Relaxed structures: I4/mcm Zr2Ni(211) on R-3m KHoS2(0001)

2 cells of Zr2Ni(211) on 6 of KHoS2(0001), with [01-1] along [1-210]; the film is strained by +0.8% and −4.3% in the plane and +2.1% along its normal. The learned potential PET-MAD placed the film on the substrate, for up to three pairs of terminations. DFT then relaxed up to 6 Å on each side of the interface, with the rest of the substrate held and the rest of the film rigid, and the same atoms of each slab alone.

The interface (18 Ho, 18 K, 20 Ni, 36 S and 40 Zr atoms), relaxed in r2SCAN+rVV10:
132
Lattice="-7.9991 0 0 -1.9998 -10.3911 0 0 0 50.4" pbc="T T F"
K -8.024 -6.943 7.523
K -2.024 -3.479 7.523
K -4.024 -0.015 7.523
S -6.005 -8.084 9.373
S -1.997 -8.079 9.408
S -8.005 -4.621 9.373
S -3.997 -4.615 9.408
S -5.997 -1.152 9.408
S -2.006 -1.157 9.373
Ho -8.02 -9.248 10.903
Ho -3.986 -9.231 10.861
Ho -5.986 -5.767 10.861
Ho -2.02 -5.784 10.903
Ho -7.986 -2.304 10.861
Ho -4.02 -2.32 10.903
S -5.986 -10.381 12.382
S -7.985 -6.918 12.382
S -4.015 -6.935 12.383
S -6.014 -3.471 12.383
S -1.986 -3.454 12.382
S -0.015 -0.007 12.383
K -5.999 -8.082 14.517
K -2 -8.082 14.517
K -7.999 -4.618 14.517
K -4 -4.618 14.517
K -5.999 -1.155 14.517
K -2 -1.155 14.517
S -7.999 -9.237 16.678
S -4 -9.237 16.678
S -5.999 -5.773 16.678
S -2 -5.773 16.678
S -7.999 -2.309 16.678
S -4 -2.309 16.678
Ho -7.999 -6.927 18.154
Ho -4 -6.927 18.154
Ho -5.999 -3.464 18.154
Ho -2 -3.464 18.154
Ho -4 0 18.154
Ho 0 0 18.154
S -5.999 -8.082 19.629
S -2 -8.082 19.629
S -7.999 -4.618 19.629
S -4 -4.618 19.629
S -5.999 -1.155 19.629
S -2 -1.155 19.629
K -7.999 -9.237 21.79
K -4 -9.237 21.79
K -5.999 -5.773 21.79
K -2 -5.773 21.79
K -7.999 -2.309 21.79
K -4 -2.309 21.79
S -7.988 -6.941 23.934
S -3.996 -6.928 23.937
S -5.995 -3.47 23.935
S -2.02 -3.479 23.932
S -7.976 -0.005 23.923
S -4.008 -0.006 23.941
Ho -5.976 -8.076 25.426
Ho -1.998 -8.1 25.408
Ho -7.989 -4.616 25.407
Ho -4.037 -4.638 25.442
Ho -6.01 -1.178 25.443
Ho -1.975 -1.157 25.387
S -3.956 -9.233 26.841
S -2.019 -5.78 26.838
S -7.977 -9.27 26.902
S -6.03 -5.783 26.92
S -8.003 -2.316 26.856
S -3.99 -2.311 26.879
K -1.982 -3.488 28.735
K -5.804 -10.378 28.756
K -8.173 -6.998 28.762
Ni -2.956 -6.587 31.568
Ni -2.037 -1.447 31.604
Zr -6.841 -4.689 31.742
Zr -7.938 -9.897 31.785
Zr -3.023 -9.288 32.114
Zr -5.412 -7.515 32.1
Zr -4.425 -2.313 32.111
Zr -1.994 -4.132 32.267
Ni -5.54 -10.12 32.593
Zr -8.483 -7.002 32.586
Ni -4.505 -4.919 32.623
Zr -7.529 -1.774 32.559
Ni -7.034 -8.622 34.006
Ni -6.037 -3.411 33.983
Zr -2.995 -6.622 34.198
Zr -2.012 -1.403 34.205
Zr -9.513 -9.553 34.629
Zr -6.105 -6.088 34.674
Zr -8.468 -4.353 34.659
Zr -5.135 -0.894 34.679
Zr -4.631 -8.954 35.044
Zr -3.626 -3.776 35.078
Ni -8.575 -7.03 35.334
Ni -7.585 -1.829 35.329
Ni -2.144 -5.437 36.611
Ni -1.152 -0.233 36.603
Zr -7.078 -8.662 36.833
Zr -6.078 -3.466 36.833
Zr -4.592 -6.359 37.227
Zr -3.592 -1.163 37.227
Zr -2.22 -8.116 37.27
Zr -1.22 -2.92 37.27
Zr -7.736 -5.811 37.662
Zr -6.736 -0.616 37.662
Ni -4.671 -9.037 37.894
Ni -3.671 -3.841 37.894
Ni -6.213 -7.442 39.173
Ni -5.213 -2.246 39.173
Zr -2.164 -5.493 39.436
Zr -1.165 -0.297 39.436
Zr -8.657 -8.403 39.811
Zr -7.657 -3.208 39.811
Zr -6.277 -10.119 39.89
Zr -5.278 -4.924 39.89
Zr -3.808 -7.833 40.287
Zr -2.809 -2.637 40.287
Ni -7.754 -5.883 40.489
Ni -6.754 -0.687 40.489
Ni -2.274 -9.574 41.834
Ni -1.274 -4.378 41.834
Zr -6.251 -7.526 41.955
Zr -5.251 -2.331 41.955
Zr -1.35 -7.016 42.362
Zr -3.758 -5.199 42.361
Zr -0.35 -1.821 42.362
Zr -2.759 -0.003 42.361
Zr -7.92 -9.833 42.706
Zr -6.92 -4.637 42.706
Ni -3.784 -7.877 42.896
Ni -2.784 -2.681 42.896

The strained slab of I4/mcm Zr2Ni(211) alone (20 Ni and 40 Zr atoms), relaxed in r2SCAN+rVV10:
60
Lattice="-7.9991 0 0 -1.9998 -10.3911 0 0 0 25.6" pbc="T T F"
Ni -2.982 -6.647 7.143
Ni -1.982 -1.451 7.143
Zr -7.85 -9.937 7.318
Zr -6.85 -4.742 7.318
Zr -2.976 -9.336 7.717
Zr -5.394 -7.551 7.669
Zr -1.976 -4.14 7.717
Zr -4.394 -2.355 7.669
Zr -8.475 -7.021 8.122
Zr -7.475 -1.825 8.122
Ni -5.492 -10.148 8.18
Ni -4.492 -4.953 8.18
Ni -7.009 -8.65 9.552
Ni -6.009 -3.454 9.552
Zr -2.971 -6.645 9.744
Zr -1.971 -1.449 9.744
Zr -9.462 -9.587 10.185
Zr -6.091 -6.126 10.234
Zr -8.462 -4.392 10.185
Zr -5.091 -0.931 10.234
Zr -4.594 -8.997 10.611
Zr -3.594 -3.801 10.611
Ni -8.55 -7.065 10.883
Ni -7.551 -1.869 10.883
Ni -2.116 -5.471 12.155
Ni -1.116 -0.275 12.155
Zr -7.044 -8.702 12.385
Zr -6.044 -3.506 12.385
Zr -2.186 -8.156 12.822
Zr -4.558 -6.399 12.779
Zr -1.187 -2.961 12.822
Zr -3.558 -1.204 12.779
Zr -7.702 -5.852 13.213
Zr -6.702 -0.656 13.213
Ni -4.637 -9.077 13.446
Ni -3.638 -3.881 13.446
Ni -6.179 -7.482 14.725
Ni -5.179 -2.287 14.725
Zr -2.13 -5.533 14.988
Zr -1.131 -0.338 14.988
Zr -6.243 -10.16 15.441
Zr -8.623 -8.444 15.362
Zr -5.244 -4.964 15.441
Zr -7.623 -3.248 15.362
Zr -3.774 -7.873 15.839
Zr -2.775 -2.678 15.839
Ni -7.72 -5.923 16.04
Ni -6.72 -0.728 16.04
Ni -2.24 -9.614 17.386
Ni -1.24 -4.419 17.386
Zr -6.217 -7.567 17.506
Zr -5.217 -2.371 17.506
Zr -9.315 -7.056 17.914
Zr -3.724 -5.239 17.913
Zr -8.315 -1.861 17.914
Zr -2.725 -0.044 17.913
Zr -7.886 -9.873 18.258
Zr -6.886 -4.678 18.258
Ni -3.75 -7.917 18.448
Ni -2.75 -2.721 18.448

The interface (18 Ho, 18 K, 20 Ni, 36 S and 40 Zr atoms), relaxed in r2SCAN+rVV10:
132
Lattice="-7.9991 0 0 -1.9998 -10.3911 0 0 0 50.4" pbc="T T F"
K -8.024 -6.943 7.421
K -2.024 -3.479 7.421
K -4.024 -0.015 7.421
S -6.005 -8.084 9.271
S -1.997 -8.079 9.306
S -8.005 -4.621 9.271
S -3.997 -4.615 9.306
S -5.997 -1.152 9.306
S -2.006 -1.157 9.271
Ho -8.02 -9.248 10.802
Ho -3.986 -9.231 10.76
Ho -5.986 -5.767 10.76
Ho -2.02 -5.784 10.802
Ho -7.986 -2.304 10.76
Ho -4.02 -2.32 10.802
S -5.986 -10.381 12.281
S -7.985 -6.918 12.281
S -4.015 -6.935 12.282
S -6.014 -3.471 12.282
S -1.986 -3.454 12.281
S -0.015 -0.007 12.282
K -5.999 -8.082 14.416
K -2 -8.082 14.416
K -7.999 -4.618 14.416
K -4 -4.618 14.416
K -5.999 -1.155 14.416
K -2 -1.155 14.416
S -7.999 -9.237 16.577
S -4 -9.237 16.577
S -5.999 -5.773 16.577
S -2 -5.773 16.577
S -7.999 -2.309 16.577
S -4 -2.309 16.577
Ho -7.999 -6.927 18.052
Ho -4 -6.927 18.052
Ho -5.999 -3.464 18.052
Ho -2 -3.464 18.052
Ho -4 0 18.052
Ho 0 0 18.052
S -5.999 -8.082 19.527
S -2 -8.082 19.527
S -7.999 -4.618 19.527
S -4 -4.618 19.527
S -5.999 -1.155 19.527
S -2 -1.155 19.527
K -7.999 -9.237 21.688
K -4 -9.237 21.688
K -5.999 -5.773 21.688
K -2 -5.773 21.688
K -7.999 -2.309 21.688
K -4 -2.309 21.688
S -9.989 -10.385 23.831
S -6.024 -10.389 23.845
S -8.002 -6.932 23.842
S -4.004 -6.917 23.842
S -6.006 -3.461 23.844
S -2.023 -3.472 23.837
Ho -5.988 -8.068 25.326
Ho -2.014 -8.085 25.325
Ho -8 -4.606 25.325
Ho -4.04 -4.624 25.349
Ho -1.991 -1.146 25.295
Ho -6.031 -1.168 25.351
S -3.978 -9.227 26.744
S -8.003 -9.253 26.815
S -6.029 -5.775 26.814
S -2.022 -5.765 26.766
S -8.023 -2.308 26.783
S -4.01 -2.292 26.776
K -5.855 -10.342 28.662
K -8.125 -6.969 28.696
K -2.06 -3.448 28.679
Ni -8.696 -9.728 30.713
Ni -7.465 -4.324 30.788
Ni -2.221 -8.214 31.797
Ni -1.224 -3.045 31.828
Zr -6.026 -6.217 31.974
Zr -5.124 -1.079 32.008
Zr -1.133 -5.709 32.344
Zr -4.626 -9.139 32.353
Zr -3.623 -3.941 32.4
Zr -0.223 -0.571 32.355
Zr -7.73 -8.568 32.743
Ni -2.744 -1.386 32.849
Ni -3.686 -6.571 32.887
Zr -6.736 -3.382 32.928
Ni -6.281 -10.221 34.208
Ni -5.249 -5.05 34.264
Zr -2.215 -8.263 34.482
Zr -1.235 -3.067 34.522
Zr -5.324 -7.723 34.934
Zr -7.717 -5.968 34.943
Zr -6.723 -0.739 34.942
Zr -4.321 -2.508 34.964
Zr -2.864 -5.409 35.334
Zr -1.881 -0.208 35.314
Ni -7.785 -8.629 35.593
Ni -6.781 -3.438 35.639
Ni -9.353 -7.043 36.879
Ni -8.353 -1.847 36.879
Zr -6.291 -10.27 37.111
Zr -5.291 -5.074 37.111
Zr -9.432 -9.724 37.548
Zr -3.804 -7.967 37.505
Zr -8.432 -4.529 37.548
Zr -2.804 -2.771 37.505
Zr -6.956 -7.426 37.962
Zr -5.957 -2.23 37.962
Ni -2.876 -5.458 38.167
Ni -1.877 -0.262 38.167
Ni -5.425 -9.067 39.435
Ni -4.425 -3.872 39.435
Zr -1.386 -7.128 39.723
Zr -0.387 -1.932 39.723
Zr -7.876 -10.024 40.092
Zr -6.876 -4.828 40.092
Zr -4.463 -6.534 40.19
Zr -3.463 -1.338 40.19
Zr -3.046 -9.442 40.565
Zr -2.046 -4.247 40.565
Ni -6.941 -7.546 40.755
Ni -5.941 -2.35 40.755
Ni -8.425 -6.061 42.052
Ni -7.425 -0.865 42.052
Zr -5.507 -9.157 42.189
Zr -4.507 -3.961 42.189
Zr -8.684 -8.757 42.642
Zr -2.82 -6.68 42.583
Zr -7.684 -3.561 42.642
Zr -1.82 -1.484 42.583
Zr -6.09 -6.267 42.964
Zr -5.091 -1.071 42.964

The strained slab of I4/mcm Zr2Ni(211) alone (20 Ni and 40 Zr atoms), relaxed in r2SCAN+rVV10:
60
Lattice="-7.9991 0 0 -1.9998 -10.3911 0 0 0 25.6" pbc="T T F"
Ni -8.595 -9.631 6.726
Ni -7.594 -4.435 6.726
Ni -2.231 -8.243 7.755
Ni -1.231 -3.047 7.755
Zr -6.065 -6.261 7.896
Zr -5.065 -1.065 7.896
Zr -4.625 -9.168 8.278
Zr -1.175 -5.769 8.29
Zr -3.625 -3.973 8.278
Zr -0.176 -0.573 8.291
Zr -7.717 -8.589 8.779
Ni -3.715 -6.601 8.809
Zr -6.716 -3.393 8.78
Ni -2.715 -1.405 8.809
Ni -6.255 -10.258 10.164
Ni -5.255 -5.063 10.164
Zr -2.22 -8.29 10.426
Zr -1.22 -3.094 10.426
Zr -5.312 -7.739 10.874
Zr -7.706 -5.974 10.874
Zr -4.312 -2.543 10.874
Zr -6.706 -0.778 10.874
Zr -2.861 -5.433 11.252
Zr -1.862 -0.237 11.252
Ni -7.771 -8.657 11.547
Ni -6.771 -3.461 11.547
Ni -9.338 -7.072 12.809
Ni -8.339 -1.876 12.809
Zr -6.276 -10.299 13.04
Zr -5.276 -5.103 13.04
Zr -3.789 -7.996 13.434
Zr -2.789 -2.8 13.434
Zr -9.417 -9.753 13.477
Zr -8.417 -4.557 13.477
Zr -6.942 -7.455 13.892
Zr -5.942 -2.259 13.892
Ni -2.862 -5.486 14.096
Ni -1.862 -0.291 14.096
Ni -5.41 -9.096 15.364
Ni -4.41 -3.9 15.364
Zr -9.371 -7.156 15.652
Zr -8.371 -1.961 15.652
Zr -7.861 -10.052 16.021
Zr -6.861 -4.857 16.021
Zr -4.448 -6.562 16.119
Zr -3.449 -1.367 16.119
Zr -3.031 -9.471 16.494
Zr -2.031 -4.276 16.494
Ni -6.926 -7.575 16.684
Ni -5.926 -2.379 16.684
Ni -8.41 -6.089 17.981
Ni -7.41 -0.894 17.981
Zr -5.492 -9.185 18.119
Zr -4.492 -3.99 18.119
Zr -2.805 -6.709 18.513
Zr -1.805 -1.513 18.513
Zr -8.669 -8.785 18.571
Zr -7.67 -3.59 18.571
Zr -6.076 -6.295 18.893
Zr -5.076 -1.1 18.893

The interface (18 Ho, 18 K, 20 Ni, 36 S and 40 Zr atoms), relaxed in r2SCAN+rVV10:
132
Lattice="-7.9991 0 0 -1.9998 -10.3911 0 0 0 50.4" pbc="T T F"
K -8.024 -6.943 6.955
K -2.024 -3.479 6.955
K -4.024 -0.015 6.955
S -6.005 -8.084 8.805
S -1.997 -8.079 8.84
S -8.005 -4.621 8.805
S -3.997 -4.615 8.84
S -5.997 -1.152 8.84
S -2.006 -1.157 8.805
Ho -8.02 -9.248 10.336
Ho -3.986 -9.231 10.293
Ho -5.986 -5.767 10.293
Ho -2.02 -5.784 10.336
Ho -7.986 -2.304 10.293
Ho -4.02 -2.32 10.336
S -5.986 -10.381 11.814
S -7.985 -6.918 11.814
S -4.015 -6.935 11.816
S -6.014 -3.471 11.816
S -1.986 -3.454 11.814
S -0.015 -0.007 11.816
K -5.999 -8.082 13.95
K -2 -8.082 13.95
K -7.999 -4.618 13.95
K -4 -4.618 13.95
K -5.999 -1.155 13.95
K -2 -1.155 13.95
S -7.999 -9.237 16.11
S -4 -9.237 16.11
S -5.999 -5.773 16.11
S -2 -5.773 16.11
S -7.999 -2.309 16.11
S -4 -2.309 16.11
Ho -7.999 -6.927 17.586
Ho -4 -6.927 17.586
Ho -5.999 -3.464 17.586
Ho -2 -3.464 17.586
Ho -4 0 17.586
Ho 0 0 17.586
S -5.999 -8.082 19.061
S -2 -8.082 19.061
S -7.999 -4.618 19.061
S -4 -4.618 19.061
S -5.999 -1.155 19.061
S -2 -1.155 19.061
K -7.999 -9.237 21.222
K -4 -9.237 21.222
K -5.999 -5.773 21.222
K -2 -5.773 21.222
K -7.999 -2.309 21.222
K -4 -2.309 21.222
S -2.002 -10.376 23.39
S -8.019 -6.933 23.382
S -3.987 -6.929 23.366
S -5.998 -3.432 23.359
S -1.996 -3.445 23.361
S -4.02 0.001 23.384
Ho -5.985 -8.067 24.845
Ho -7.981 -4.595 24.829
Ho -4.004 -4.614 24.827
Ho -2.03 -8.085 24.901
Ho -6.037 -1.149 24.883
Ho -1.994 -1.13 24.86
S -4.028 -9.238 26.339
S -1.998 -5.752 26.311
S -5.963 -5.735 26.252
S -4.024 -2.306 26.292
S -8.005 -9.209 26.351
S -8.012 -2.314 26.353
K -7.861 -6.774 28.135
K -2.107 -3.452 28.187
K -4.07 -0.068 28.238
Zr -7.619 -3.123 31.204
Zr -8.697 -8.405 31.285
Zr -2.204 -5.617 31.596
Zr -1.177 -0.413 31.562
Zr -5.449 -8.794 31.712
Zr -4.436 -3.658 31.659
Zr -7.073 -6.046 32.039
Zr -5.985 -0.855 32.041
Ni -1.972 -2.975 32.054
Ni -3.007 -8.165 32.161
Ni -9.51 -9.689 33.449
Ni -8.502 -4.465 33.419
Zr -4.566 -6.416 33.688
Zr -3.537 -1.234 33.651
Zr -6.032 -3.492 34.043
Zr -7.055 -8.695 34.079
Zr -1.434 -6.978 34.135
Zr -0.415 -1.793 34.101
Zr -3.926 -9.291 34.514
Zr -2.918 -4.084 34.489
Ni -6.97 -6.022 34.775
Ni -5.959 -0.843 34.778
Ni -5.415 -7.622 36.063
Ni -4.409 -2.432 36.056
Zr -9.468 -9.579 36.25
Zr -8.47 -4.384 36.241
Zr -6.339 -10.142 36.708
Zr -2.968 -6.703 36.664
Zr -5.339 -4.946 36.708
Zr -1.968 -1.508 36.664
Zr -7.823 -7.251 37.099
Zr -6.823 -2.055 37.099
Ni -3.888 -9.221 37.331
Ni -2.888 -4.025 37.331
Ni -1.343 -5.615 38.602
Ni -0.343 -0.419 38.602
Zr -5.409 -7.564 38.886
Zr -4.409 -2.369 38.886
Zr -7.893 -9.854 39.255
Zr -2.28 -8.128 39.298
Zr -6.893 -4.658 39.255
Zr -1.281 -2.932 39.298
Zr -3.785 -5.231 39.698
Zr -2.785 -0.036 39.698
Ni -7.799 -7.185 39.96
Ni -6.799 -1.99 39.96
Ni -6.266 -8.723 41.305
Zr -1.324 -5.545 41.346
Ni -5.267 -3.528 41.305
Zr -0.324 -0.35 41.346
Zr -6.188 -6.085 41.816
Zr -5.188 -0.89 41.816
Zr -3.729 -7.872 41.863
Zr -2.729 -2.676 41.863
Zr -8.648 -8.388 42.198
Zr -7.648 -3.192 42.198
Ni -4.793 -10.362 42.38
Ni -3.793 -5.166 42.38
Ni -2.175 -6.602 43.437
Ni -1.175 -1.406 43.437

The strained slab of I4/mcm Zr2Ni(211) alone (20 Ni and 40 Zr atoms), relaxed in r2SCAN+rVV10:
60
Lattice="-7.9991 0 0 -1.9998 -10.3911 0 0 0 25.6" pbc="T T F"
Zr -8.703 -8.3 6.701
Zr -7.7 -3.105 6.702
Zr -2.2 -5.556 7.046
Zr -1.208 -0.359 7.044
Zr -5.467 -8.799 7.133
Zr -4.463 -3.583 7.132
Zr -7.044 -6.004 7.485
Zr -6.048 -0.803 7.491
Ni -3.017 -8.115 7.576
Ni -2.014 -2.923 7.574
Ni -9.526 -9.623 8.884
Ni -8.521 -4.429 8.882
Zr -4.569 -6.378 9.123
Zr -3.571 -1.182 9.126
Zr -7.061 -8.642 9.509
Zr -6.06 -3.445 9.509
Zr -1.436 -6.935 9.579
Zr -0.439 -1.74 9.579
Zr -3.937 -9.235 9.958
Zr -2.935 -4.038 9.956
Ni -6.979 -5.975 10.226
Ni -5.982 -0.779 10.229
Ni -5.427 -7.567 11.512
Ni -4.428 -2.372 11.513
Zr -9.482 -9.521 11.7
Zr -8.482 -4.326 11.698
Zr -2.986 -6.642 12.12
Zr -1.986 -1.447 12.12
Zr -6.357 -10.081 12.163
Zr -5.357 -4.885 12.163
Zr -7.841 -7.19 12.554
Zr -6.841 -1.994 12.554
Ni -3.906 -9.16 12.787
Ni -2.906 -3.965 12.787
Ni -1.361 -5.554 14.057
Ni -0.361 -0.359 14.057
Zr -5.427 -7.503 14.342
Zr -4.427 -2.308 14.342
Zr -7.911 -9.793 14.711
Zr -6.911 -4.597 14.711
Zr -2.298 -8.067 14.754
Zr -1.299 -2.872 14.754
Zr -4.803 -10.366 15.153
Zr -3.803 -5.171 15.153
Ni -7.817 -7.124 15.416
Ni -6.817 -1.929 15.416
Ni -6.284 -8.662 16.76
Zr -1.342 -5.485 16.801
Ni -5.285 -3.467 16.76
Zr -0.342 -0.289 16.801
Zr -3.747 -7.811 17.318
Zr -6.206 -6.024 17.272
Zr -2.747 -2.616 17.318
Zr -5.206 -0.829 17.272
Zr -8.666 -8.327 17.653
Zr -7.666 -3.131 17.653
Ni -4.811 -10.301 17.835
Ni -3.811 -5.106 17.835
Ni -2.193 -6.541 18.893
Ni -1.193 -1.345 18.893
